Relaxed crystal structures

AgAu2SI (P4/nmm), relaxed in r2SCAN+rVV10:
{"group": "P4/nmm", "origin": 2, "cell": {"a": 5.79, "c": 6.896}, "sites": [["Au", "4d", 0, 0, 0], ["S", "2c", 0.25, 0.25, 0.1778], ["Ag", "2c", 0.25, 0.25, 0.6536], ["I", "2b", 0.75, 0.25, 0.5]]}

AgAu3I4 (C2/m), relaxed in r2SCAN+rVV10:
{"group": "C2/m", "cell": {"a": 6.115, "b": 5.899, "c": 14.296, "beta": 91.94}, "sites": [["Ag", "2a", 0, 0, 0], ["Au", "2b", 0, 0.5, 0], ["Au", "4f", 0.25, 0.25, 0.5], ["I", "4i", 0.241, 0, 0.3476], ["I", "4i", 0.2578, 0, 0.8474]]}

Ag2AuSI (P21), no spin, relaxed in r2SCAN+rVV10:
{"group": "P2_1", "cell": {"a": 8.228, "b": 6.442, "c": 4.739, "beta": 95.2}, "sites": [["S", "2a", 0.2023, 0, 0.0783], ["Au", "2a", 0.0037, 0.2491, -0.0295], ["Ag", "2a", 0.5205, 0.3751, 0.1413], ["Ag", "2a", 0.1451, 0.9053, 0.5616], ["I", "2a", 0.3456, 0.4771, 0.611]]}

AgAu2SI (P21), relaxed in r2SCAN+rVV10:
{"group": "P2_1", "cell": {"a": 7.417, "b": 7.467, "c": 4.598, "beta": 87.88}, "sites": [["S", "2a", 0.0705, 0, 0.273], ["Au", "2a", 0.0136, 0.2606, 0.0152], ["Au", "2a", 0.8188, 0.0228, 0.5847], ["I", "2a", 0.5131, 0.1172, 0.8475], ["Ag", "2a", 0.699, 0.3485, 0.3757]]}

AgAu4I5 (P-421m), relaxed in r2SCAN+rVV10:
{"group": "P-42_1m", "cell": {"a": 4.273, "c": 34.891}, "sites": [["Ag", "2a", 0, 0, 0], ["Au", "4e", 0.2501, 0.7501, 0.1978], ["Au", "4e", 0.25, 0.75, 0.6007], ["I", "2c", 0, 0.5, 0.0558], ["I", "2c", 0, 0.5, 0.8638], ["I", "2c", 0, 0.5, 0.2594], ["I", "2c", 0, 0.5, 0.6624], ["I", "2c", 0, 0.5, 0.4609]]}
